Relaxed structures: amorphous Hf60Al20Zr14Si6 oxide

A learned potential made each cell by melting and quenching, and DFT then relaxed it at 0 K.

A cell of the glass, with its volume free (Al6Hf20O63Si2Zr5), relaxed in r2SCAN+rVV10:
96
Lattice="10.5586 0 0 0 10.5586 0 0 0 10.5586" pbc="T T T"
O 1.53 0.447 0.043
O 5.346 3.543 0.076
O 7.236 9.336 0.159
O 4.032 1.324 0.286
O 2.465 3.518 0.307
Al 6.081 8.012 0.277
Al 5.251 5.252 0.445
O 6.565 6.385 0.665
O 9.149 7.186 0.877
Si 7.553 0.198 0.962
O 0.666 8.819 1.028
Zr 2.744 9.378 1.011
Al 0.032 10.518 1.028
Al 8.188 5.65 1.272
O 4.852 8.549 1.403
Hf 4.023 2.817 1.636
O 8.967 0.302 1.804
O 4.356 5.053 2.006
Hf 0.281 6.948 2.119
O 6.48 0.358 2.182
O 2.383 7.823 2.405
O 0.706 0.385 2.65
O 7.138 4.844 2.61
O 9.522 5.462 2.596
O 3.54 10.488 2.673
O 1.587 5.352 2.836
O 9.87 2.971 2.901
Hf 5.374 9.556 3.028
O 2.712 2.471 3.245
O 5.279 2.925 3.217
Al 5.589 4.862 3.479
Hf 3.223 6.397 3.451
O 10.112 8.137 3.488
Hf 9.535 1.117 3.694
Zr 1.013 3.614 3.725
O 5.187 6.79 3.848
O 6.967 8.584 4.025
Hf 2.115 0.374 4.124
Hf 8.518 4.351 4.057
O 4.001 4.736 4.553
O 8.203 2.316 4.739
O 0.596 1.692 4.868
Hf 8.824 8.266 4.881
O 4.481 9.399 4.853
Hf 4.31 2.716 4.993
O 6.49 4.439 5.087
O 8.483 6.119 5.092
O 8.82 10.341 5.072
O 10.319 4.232 5.242
O 1.516 9.505 5.316
O 2.494 6.704 5.355
O 3.263 1.12 5.597
O 2.193 3.618 5.64
Zr 5.648 7.903 5.562
O 5.724 1.496 5.817
Hf 7.67 1.131 6.348
O 10.28 7.483 6.337
Hf 3.158 5.148 6.547
O 6.352 9.749 6.508
Si 6.028 4.79 6.619
O 7.446 7.676 6.637
O 5.085 6.176 6.691
Hf 1.611 8.161 6.671
Hf 0.553 3.073 6.816
Hf 4.521 0.067 6.888
O 4.743 3.788 6.886
Hf 8.909 6.15 7.118
O 9.437 1.992 7.154
O 3.775 8.682 7.245
O 7.295 4.919 7.589
O 1.403 1.368 7.735
O 8.537 10.319 7.722
O 9.957 4.544 7.931
O 2.515 6.541 7.993
O 7.064 2.356 8.074
O 2.061 3.923 8.182
O 3.938 1.582 8.274
O 0.701 9.021 8.3
Hf 7.179 8.978 8.277
Zr 10.309 0.401 8.44
O 8.711 7.467 8.711
Al 3.943 7.585 8.748
O 5.746 10.487 8.685
Hf 8.706 3.279 9.066
O 5.674 7.837 9.118
Hf 5.668 1.785 9.445
Hf 2.359 1.921 9.491
O 10.287 2.169 9.619
Zr 2.182 5.225 9.756
O 4.052 5.958 9.894
Hf 10.209 8.044 9.903
O 3.087 8.562 9.903
O 9.645 10.013 10.114
O 7.4 1.436 10.503
O 8.424 4.472 10.523
O 0.877 6.442 10.521

A cell of the glass, with its volume free (Al8Hf21O66Si2Zr4), relaxed in r2SCAN+rVV10:
101
Lattice="10.6363 0 0 0 10.6363 0 0 0 10.6363" pbc="T T T"
O 5.138 5.562 0.167
O 8.285 8.219 0.201
O 7.974 5.629 0.282
Hf 9.833 6.708 0.436
O 0.524 10.558 0.723
O 1.573 6.293 0.891
Al 8.481 4.111 0.974
Hf 9.178 9.907 1.044
O 7.557 0.556 1.128
O 2.82 8.63 1.087
Hf 3.604 6.661 1.157
O 5.683 7.868 1.289
Hf 1.779 1.472 1.383
Hf 5.152 3.811 1.549
O 9.947 4.939 1.555
Hf 5.863 10.021 1.718
O 3.801 2.117 1.76
O 3.338 4.755 1.927
O 10.114 8.075 1.941
O 7.277 3.574 2.094
O 0.887 2.96 2.184
Zr 1.264 4.885 2.264
O 7.455 9.11 2.659
O 5.714 5.651 2.839
Al 6.615 7.319 2.844
O 9.695 0.119 2.852
O 4.199 10.035 3.018
O 1.838 0.422 3.112
O 3.285 7.047 3.134
Hf 2.46 8.946 3.185
O 6.103 0.624 3.434
O 8.085 6.437 3.382
Hf 4.049 1.739 3.746
O 5.187 3.401 3.677
O 0.469 5.978 3.801
Zr 9.736 7.58 3.872
Hf 8.018 0.238 3.987
Zr 7.243 4.331 3.997
O 0.683 8.959 4.144
O 5.584 7.803 4.225
Al 0.353 0.112 4.258
Hf 4.449 5.976 4.569
O 2.667 2.665 4.713
O 8.763 9.067 4.829
O 9.057 4.299 4.997
Hf 5.126 9.639 4.976
O 9.602 1.005 5.098
O 7.309 2.409 5.119
O 3.158 9.044 5.08
O 2.554 5.427 5.378
O 6.377 5.347 5.501
O 4.465 0.888 5.579
Hf 0.419 5.027 5.592
O 1.399 0.353 5.778
O 6.931 10.446 5.826
Al 1.869 2.027 6.116
O 0.47 3.101 6.086
O 9.72 6.666 6.091
Hf 9.048 2.555 6.275
O 4.321 6.794 6.401
Al 8.035 9.183 6.402
O 7.038 7.79 6.617
Hf 5.943 1.845 6.668
Hf 7.851 5.871 6.917
Hf 2.487 9.647 6.931
O 4.711 9.286 6.993
Al 2.712 6.24 7.052
O 5.12 3.508 7.231
O 1.722 7.831 7.159
O 1.083 5.426 7.433
Al 5.468 7.603 7.445
O 9.285 9.63 7.465
O 9.043 4.299 7.552
O 2.58 1.728 7.714
O 7.656 2.026 7.788
O 10.119 1.691 7.916
Zr 10.578 7.003 8.107
O 5.643 0.789 8.343
O 6.275 5.953 8.303
Si 9.964 0.126 8.392
O 0.874 10.234 8.458
O 3.456 5.865 8.613
O 8.606 6.92 8.57
Hf 4.815 4.5 8.92
O 3.249 9.408 8.876
Al 4.941 9.915 8.905
O 5.734 8.337 9.045
Hf 10.179 3.527 9.098
Si 2.544 2.069 9.291
O 10.49 5.44 9.58
O 9.008 0.172 9.732
O 3.543 3.225 9.735
Hf 7.054 1.415 9.83
O 0.304 8.043 9.848
O 1.116 2.595 9.95
Hf 6.798 7.032 10.15
Hf 1.745 9.452 10.185
O 2.733 0.769 10.28
O 8.804 2.934 10.349
O 6.046 3.046 10.403
O 5.528 10.556 10.5

A cell of the glass, with its volume free (Al6Hf20O63Si2Zr5), relaxed in r2SCAN+rVV10:
96
Lattice="10.5354 0 0 0 10.5354 0 0 0 10.5354" pbc="T T T"
Si 4.051 3.779 0.094
Al 6.936 5.587 0.083
Zr 1.372 6.433 0.085
O 9.465 10.398 0.187
O 3.079 0.249 0.325
Hf 9.322 8.215 0.326
O 8.057 4.242 0.37
O 3.152 7.622 0.647
O 3.184 4.989 0.796
O 4.738 2.63 1.059
O 7.568 1.373 1.302
O 5.937 6.416 1.253
O 8.225 6.749 1.278
O 10.301 3.688 1.479
Si 8.736 0.325 1.595
Hf 3.548 9.704 1.885
O 0.502 6.521 1.964
O 8.247 9.304 1.95
Hf 4.162 6.313 2.069
O 2.078 2.257 2.183
Hf 9.193 5.178 2.297
O 4.907 8.341 2.5
O 9.889 0.925 2.581
Al 0.417 2.437 2.575
Hf 6.893 7.819 2.615
O 4.579 0.59 2.879
O 1.978 9.291 2.944
Hf 3.814 2.573 2.97
O 4.7 4.498 2.951
O 7.827 4.477 3.45
O 3.114 6.47 3.78
O 8.333 7.048 3.889
O 7.488 1.303 4.048
O 10.379 5.048 3.985
Hf 1.147 6.489 4.099
O 5.909 6.565 4.153
O 10.439 2.617 4.282
O 2.771 3.794 4.449
O 6.872 9.099 4.375
O 0.119 8.082 4.54
Hf 5.816 0.532 4.595
Al 9.112 1.478 4.582
Zr 1.141 9.959 4.603
O 2.165 1.076 4.742
Al 7.424 5.561 4.76
O 4.735 2.247 4.914
Hf 4.361 5.051 4.911
O 9.644 10.356 5.101
Hf 8.801 8.471 5.332
O 4.352 9.662 5.333
Hf 5.482 8.036 5.673
Zr 10.205 4.099 5.878
O 6.235 4.82 5.927
Hf 2.88 2.414 5.991
O 8.712 5.696 6.031
O 8.861 2.456 6.15
O 1.228 5.765 6.061
O 4.181 6.623 6.199
O 1.949 9.21 6.319
O 6.448 0.304 6.593
O 7.304 7.933 6.738
O 3.881 4.105 6.841
O 1.323 3.321 6.942
Al 3.549 9.857 6.963
O 9.912 7.984 7.107
O 3.358 1.04 7.426
Hf 7.591 1.676 7.46
O 4.969 8.785 7.581
Zr 2.28 5.157 7.735
Hf 5.589 4.798 7.856
O 9.641 4.561 7.981
Hf 8.806 6.458 7.975
O 8.608 0.036 8.092
Hf 0.962 8.755 8.101
O 6.4 3.065 8.247
O 0.693 0.166 8.412
Hf 6.79 9.466 8.488
O 1.972 7.033 8.578
O 2.886 9.46 8.671
O 4.128 5.928 8.753
O 7.036 5.934 8.835
O 6.404 0.743 9.322
Al 9.811 0.827 9.253
Hf 2.364 1.143 9.303
O 8.659 2.256 9.289
Hf 4.048 7.895 9.296
O 8.272 8.227 9.256
O 3.321 3.003 9.421
O 1.308 4.719 9.505
O 0.558 2.08 9.854
Hf 9.985 3.802 9.866
O 9.858 6.242 9.927
O 5.701 8.646 10.015
O 5.539 4.367 10.145
O 0.641 8.406 10.187
Zr 6.694 2.41 10.399

A cell of the glass, with its volume free (Al8Hf21O68Si2Zr5), relaxed in r2SCAN+rVV10:
104
Lattice="10.717 0 0 0 10.717 0 0 0 10.717" pbc="T T T"
Hf 10.159 1.82 0.366
O 1.452 2.056 0.536
Hf 4.212 0.201 0.84
O 3.899 2.292 0.775
Hf 5.359 7.573 0.753
Hf 8.565 9.793 0.906
O 10.627 10.426 0.99
O 2.316 9.834 1.102
O 3.634 6.91 1.219
Zr 7.04 2.158 1.265
O 9.025 7.742 1.298
O 1.147 7.189 1.372
O 9.076 3.221 1.476
O 1.909 4.5 1.579
O 4.769 9.212 2.038
O 5.687 0.959 2.166
O 8.361 0.73 2.265
O 6.26 3.679 2.256
Si 1.349 5.824 2.265
Hf 2.387 2.7 2.389
Al 1.265 10.686 2.372
Hf 2.888 8.273 2.458
O 5.957 7.034 2.618
O 3.068 0.733 2.739
O 7.509 9.132 2.732
O 0.471 1.498 2.777
Al 9.323 4.367 2.779
O 8.093 5.586 2.914
O 10.652 5.534 3.017
Hf 6.158 5.223 3.43
O 2.342 6.422 3.394
Zr 8.71 7.532 3.407
O 1.371 9.392 3.563
Al 5.782 8.584 3.657
O 3.866 2.981 3.909
Hf 4.934 1.226 4.023
Hf 7.949 0.027 4.098
O 1.351 3.264 4.148
O 4.055 8.226 4.216
Al 0.006 2.061 4.442
O 9.539 3.632 4.37
O 9.475 9.3 4.429
O 6.005 10.16 4.508
O 6.745 1.893 4.732
O 7.038 7.506 4.807
O 4.759 5.494 4.911
O 9.209 1.299 5.014
O 7.018 4.626 5.233
O 9.437 6.627 5.154
Hf 3.158 6.741 5.24
O 1.225 7.484 5.532
Hf 0.629 9.364 5.504
O 0.906 0.806 5.571
O 3.697 1.036 5.598
Hf 0.132 5.173 5.576
Hf 2.589 2.839 5.722
O 2.198 4.954 5.813
Hf 8.155 2.932 5.867
Al 5.513 4.517 6.305
Hf 7.803 6.418 6.369
O 0.314 3.151 6.482
O 4.014 3.784 6.816
O 9.087 4.744 6.79
O 2.21 9.566 7.106
O 3.565 6.88 7.204
O 9.944 9.891 7.17
O 6.693 3.352 7.445
O 6.097 5.823 7.42
Hf 3.661 0.369 7.456
Zr 0.021 1.328 7.506
O 8.684 1.731 7.463
O 0.653 5.757 7.479
O 2.275 1.918 7.7
O 8.337 7.738 7.857
O 4.799 9.411 7.852
Hf 2.675 5.153 7.99
O 5.23 1.344 8.062
Si 8.819 9.3 8.192
O 7.411 10.164 8.274
Hf 3.119 8.334 8.516
Hf 7.06 1.561 8.726
Hf 10.16 4.661 8.67
O 1.498 4.016 9.193
Hf 6.193 4.669 9.155
O 8.247 5.25 9.155
O 0.318 0.628 9.339
O 4.173 4.243 9.298
Al 5.903 9.629 9.286
O 9.912 2.862 9.423
O 2.543 6.552 9.453
O 1.378 8.705 9.607
O 2.994 0.376 9.691
O 9.33 9.016 9.722
Zr 2.849 2.601 9.767
O 10.372 6.244 10.006
O 6.751 3.005 10.14
Zr 8.432 7.043 10.128
O 4.433 8.82 10.131
O 5.851 0.394 10.324
Al 1.136 7.125 10.333
Al 1.335 10.293 10.316
O 8.356 0.895 10.511
O 6.43 6.164 10.514
O 6.988 8.724 10.533

A cell of the glass, with its volume free (Al6Hf21O65Si2Zr5), relaxed in r2SCAN+rVV10:
99
Lattice="10.6299 0 0 0 10.6299 0 0 0 10.6299" pbc="T T T"
O 3.1 2.996 0.101
O 8.125 4.205 0.356
O 9.257 7.114 0.426
O 5.312 7.458 0.482
Hf 9.485 2.683 0.62
O 3.365 9.555 0.646
Zr 2.612 0.947 0.682
O 7.644 1.789 0.671
Hf 6.338 3.474 0.709
O 2.411 6.2 0.746
Al 7.873 0.024 0.755
O 10.299 4.671 0.929
Hf 1.769 4.329 1.12
Hf 1.823 8.302 1.155
O 0.833 2.139 1.282
O 6.101 10.311 1.409
O 1.182 10.211 1.635
Hf 4.371 6.205 1.767
O 5.425 2.399 2.173
O 8.794 10.275 2.244
O 3.382 4.43 2.445
Zr 9.797 6.233 2.362
O 5.96 4.833 2.478
O 3.251 7.767 2.501
O 0.598 7.632 2.675
Hf 10.591 0.554 2.815
O 3.266 1.039 2.757
O 9.382 2.315 2.787
Hf 5.305 0.555 2.973
O 0.822 4.793 2.976
O 8.151 7.338 3.002
O 8.542 4.824 3.262
O 5.236 6.916 3.548
Hf 4.678 3.625 3.767
Si 8.758 3.332 3.905
Hf 8.203 9.157 3.906
O 6.952 0.1 4.107
O 10.255 9.517 4.078
Zr 6.928 5.965 4.198
O 7.267 2.95 4.379
Hf 3.741 8.055 4.398
O 4.503 9.88 4.363
Al 0.796 7.965 4.518
O 0.904 1.018 4.57
O 2.091 9.284 4.722
O 4.884 1.818 4.773
O 10.203 6.514 4.767
Hf 2.895 0.557 4.857
Hf 1.026 4.886 4.903
O 2.208 6.646 4.957
O 9.877 3.573 5.084
O 2.944 4.143 5.132
O 7.043 7.806 5.237
O 5.417 4.825 5.294
O 8.896 1.14 5.816
Hf 6.811 1.359 5.754
O 8.727 9.251 5.885
Hf 10.405 10.405 6.077
O 7.786 5.643 6.188
O 4.525 7.445 6.195
O 0.381 8.274 6.299
Hf 3.866 5.552 6.449
Hf 9.036 7.297 6.518
O 3.006 0.907 6.744
O 0.722 4.195 6.946
O 6.071 10.533 6.905
Hf 6.144 8.611 6.961
O 7.426 2.717 7.118
Zr 9.627 2.791 7.081
O 0.286 1.291 7.354
O 2.171 6.221 7.716
Hf 6.986 4.558 7.774
O 7.858 8.184 7.946
O 5.163 5.536 8.019
O 3.116 3.976 8.111
Hf 1.283 8.056 8.146
O 2.802 9.194 8.07
O 8.965 4.408 8.174
Si 1.65 4.706 8.172
O 10.328 9.693 8.176
Al 3.025 0.275 8.355
O 9.958 6.928 8.356
O 5.333 8.116 8.74
Al 10.597 0.667 9.088
O 9.849 2.306 9.336
O 7.31 5.924 9.321
O 5.843 3.192 9.361
O 1.679 0.669 9.51
Al 4.176 3.758 9.513
O 4.276 0.538 9.604
O 0.906 4.715 9.577
Al 5.641 6.509 9.586
Hf 9.129 8.656 9.595
Hf 9.379 5.481 9.825
O 0.779 8.265 10.067
O 7.354 9.431 10.179
Zr 5.208 9.444 10.335
O 9.537 10.599 10.423
O 4.869 5.063 10.61

A cell of the glass, with its volume free (Al8Hf21O68Si2Zr5), relaxed in r2SCAN+rVV10:
104
Lattice="10.7165 0 0 0 10.7165 0 0 0 10.7165" pbc="T T T"
Al 9.643 5.151 0.015
O 0.361 6.16 0.017
O 2.135 2.435 0.079
O 6.51 3.493 0.31
Zr 1.748 4.483 0.325
O 3.203 10.253 0.596
O 7.824 10.377 0.596
Hf 4.769 6.863 0.795
Hf 6.562 1.368 0.928
O 4.401 2.029 0.881
Zr 10.387 2.088 1.011
O 3.454 5.031 1.112
Al 2.811 1.219 1.329
O 8.458 2.457 1.288
Zr 1.697 8.927 1.341
O 10.214 8.957 1.54
O 9.005 5.349 1.65
O 6.002 8.097 1.841
O 1.307 0.37 1.875
Al 7.195 9.41 1.963
O 0.768 4.25 2.064
Hf 7.387 4.173 2.112
O 5.701 5.274 2.13
O 5.82 10.574 2.128
O 3.572 7.938 2.391
O 6.096 2.549 2.602
Hf 4.323 3.726 2.579
O 0.854 6.913 2.663
Al 10.325 5.632 2.81
O 2.69 2.27 2.859
Al 4.828 9.263 2.911
O 10.465 2.115 3.21
O 8.017 0.899 3.296
O 8.181 8.875 3.308
O 1.533 9.046 3.465
Hf 10.192 8.553 3.612
O 2.938 4.994 3.708
O 3.712 10.474 3.762
Hf 1.778 0.344 3.935
Hf 2.557 6.99 3.887
Si 9.434 1.131 4.028
Zr 1.39 3.552 4.087
O 7.684 3.867 4.074
O 9.441 6.748 4.094
O 10.414 4.583 4.219
O 10.421 10.564 4.178
Hf 6.736 1.999 4.547
O 4.757 3.187 4.515
O 5.715 8.992 4.464
O 6.576 6.353 4.823
Hf 7.384 8.086 5.115
O 1.42 1.872 5.264
O 3.517 8.01 5.324
O 0.981 7.371 5.439
O 8.819 1.666 5.454
O 6.142 0.515 5.653
Hf 7.393 4.902 5.844
O 9.16 9.112 5.816
Hf 4.506 10.151 5.763
Hf 10.422 5.742 5.869
O 1.448 4.496 5.975
O 2.132 10.144 5.99
Al 2.131 8.417 6.28
O 3.776 1.29 6.421
O 6.482 3.141 6.416
O 8.65 6.593 6.443
Hf 4.444 3.239 6.481
O 9.179 4.099 6.578
O 4.042 5.133 6.879
O 10.582 0.261 7.246
Hf 1.78 1.191 7.185
O 6.883 8.375 7.254
Si 9.515 9.727 7.266
Hf 9.311 2.199 7.363
Al 1.472 4.232 7.737
O 6.711 5.492 7.723
O 0.424 2.731 7.84
O 4.698 9.714 7.787
O 2.781 2.922 7.925
O 0.304 5.75 7.885
O 2.425 8.142 7.974
O 8.347 10.492 8.16
Hf 7.971 7.002 8.277
O 9.974 8.43 8.267
Al 4.199 5.236 8.594
O 4.963 3.505 8.736
O 8.074 2.561 8.816
O 2.745 0.449 8.858
Hf 6.478 9.707 8.856
O 2.426 5.215 9.094
Zr 1.082 7.17 9.135
Hf 6.919 4.048 9.197
Hf 3.443 9.297 9.432
Hf 3.918 1.946 9.562
O 5.679 0.812 9.712
O 8.339 5.501 9.686
O 5.231 5.911 9.826
O 7.884 8.373 9.771
O 5.208 8.628 10.073
O 0.876 9.022 10.13
O 10.154 0.702 10.39
O 10.489 3.663 10.438
Hf 9.555 9.57 10.381
O 2.833 7.594 10.62
